Relaxed surfaces of La2Al3Ga (R-3m)

Miller indices refer to the conventional cell with roughly a = 5.7 Å, c = 14.1 Å. A slab's termination, or an adsorbate's site, needn't be the most stable one. Unless it was free, the lattice is the bulk crystal's, which may come from another functional.

A (0001) slab with NH added as an adsorbate (Al12Ga4HLa8N), relaxed in RPBE with the first 15 atoms held:
26
Lattice="5.7718 0 0 0 9.997 0 0 0 25.1794" pbc="T T F"
Ga 0 9.974 6.754
La 2.886 1.41 7.108
La 0 6.88 7.208
Al 0 1.679 8.908
Al 1.47 4.181 8.932
Al 4.302 4.181 8.932
Al 2.886 6.631 8.961
Al 1.441 9.167 8.997
Al 4.33 9.167 8.997
La 2.886 1.68 10.616
La 0 6.643 10.633
Ga 0 3.348 11.287
Ga 2.886 8.315 11.392
La 2.886 5.02 12.046
La 0 9.983 12.064
Al 2.886 0.158 13.672
Al 1.435 2.554 13.659
Al 4.336 2.554 13.659
Al 0 5.073 13.695
Al 1.407 7.526 13.895
Al 4.365 7.526 13.895
N 2.886 7.298 15.2
La 2.886 4.884 15.535
La 0 0.418 15.599
Ga 2.886 1.702 15.923
H 2.886 8.065 15.89

A (0001) slab with NH added as an adsorbate (Al12Ga4HLa8N), relaxed in RPBE with the first 15 atoms held:
26
Lattice="5.7718 0 0 0 9.997 0 0 0 25.1794" pbc="T T F"
Ga 0 9.974 6.754
La 2.886 1.41 7.108
La 0 6.88 7.208
Al 0 1.679 8.908
Al 1.47 4.181 8.932
Al 4.302 4.181 8.932
Al 2.886 6.631 8.961
Al 1.441 9.167 8.997
Al 4.33 9.167 8.997
La 2.886 1.68 10.616
La 0 6.643 10.633
Ga 0 3.348 11.287
Ga 2.886 8.315 11.392
La 2.886 5.02 12.046
La 0 9.983 12.064
Al 0.057 4.995 13.626
Al 1.408 7.475 13.606
Al 2.855 0.027 13.695
Al 1.447 2.504 13.768
Al 4.356 2.502 13.766
Al 4.355 7.496 13.804
La 3.207 5.236 15.591
La 5.53 9.683 15.692
N 4.268 7.478 15.813
Ga 2.883 1.639 15.955
H 3.385 7.981 16.06

A (0001) slab with NH added as an adsorbate (Al12Ga4HLa8N), relaxed in RPBE with the first 15 atoms held:
26
Lattice="5.7718 0 0 0 9.997 0 0 0 25.1794" pbc="T T F"
Ga 0 9.974 6.754
La 2.886 1.41 7.108
La 0 6.88 7.208
Al 0 1.679 8.908
Al 1.47 4.181 8.932
Al 4.302 4.181 8.932
Al 2.886 6.631 8.961
Al 1.441 9.167 8.997
Al 4.33 9.167 8.997
La 2.886 1.68 10.616
La 0 6.643 10.633
Ga 0 3.348 11.287
Ga 2.886 8.315 11.392
La 2.886 5.02 12.046
La 0 9.983 12.064
Al 4.273 2.473 13.428
Al 1.455 2.523 13.723
Al 0.061 5.059 13.689
Al 1.438 7.491 13.71
Al 2.851 0.013 13.782
Al 4.372 7.496 13.755
La 3.239 4.456 15.667
La 5.397 0.7 15.83
Ga 2.422 1.472 16.148
N 4.061 2.515 16.824
H 4.025 2.494 17.856

A (0001) slab with NH2 added as an adsorbate (Al12Ga4H2La8N), relaxed in RPBE with the first 15 atoms held:
27
Lattice="5.7718 0 0 0 9.997 0 0 0 25.1794" pbc="T T F"
Ga 0 9.974 6.754
La 2.886 1.41 7.108
La 0 6.88 7.208
Al 0 1.679 8.908
Al 1.47 4.181 8.932
Al 4.302 4.181 8.932
Al 2.886 6.631 8.961
Al 1.441 9.167 8.997
Al 4.33 9.167 8.997
La 2.886 1.68 10.616
La 0 6.643 10.633
Ga 0 3.348 11.287
Ga 2.886 8.315 11.392
La 2.886 5.02 12.046
La 0 9.983 12.064
Al 1.425 2.493 13.703
Al 4.347 2.492 13.702
Al 0 5.043 13.657
Al 1.406 7.488 13.705
Al 4.366 7.488 13.708
Al 2.886 9.982 13.744
La 0.001 0.219 15.585
La 2.884 4.907 15.713
Ga 2.886 1.641 15.893
N 2.839 5.476 17.902
H 2.906 6.432 18.263
H 2.775 4.863 18.719

A (0001) slab with NH2 added as an adsorbate (Al12Ga4H2La8N), relaxed in RPBE with the first 15 atoms held:
27
Lattice="5.7718 0 0 0 9.997 0 0 0 25.1794" pbc="T T F"
Ga 0 9.974 6.754
La 2.886 1.41 7.108
La 0 6.88 7.208
Al 0 1.679 8.908
Al 1.47 4.181 8.932
Al 4.302 4.181 8.932
Al 2.886 6.631 8.961
Al 1.441 9.167 8.997
Al 4.33 9.167 8.997
La 2.886 1.68 10.616
La 0 6.643 10.633
Ga 0 3.348 11.287
Ga 2.886 8.315 11.392
La 2.886 5.02 12.046
La 0 9.983 12.064
Al 1.442 2.51 13.655
Al 4.33 2.51 13.655
Al 1.409 7.504 13.724
Al 4.363 7.504 13.724
Al 2.886 0.007 13.754
Al 0 5.011 13.986
La 0 0.258 15.538
La 2.886 4.798 15.576
Ga 2.886 1.677 15.915
N 0 4.953 15.999
H 0 4.095 16.563
H 0 5.786 16.594
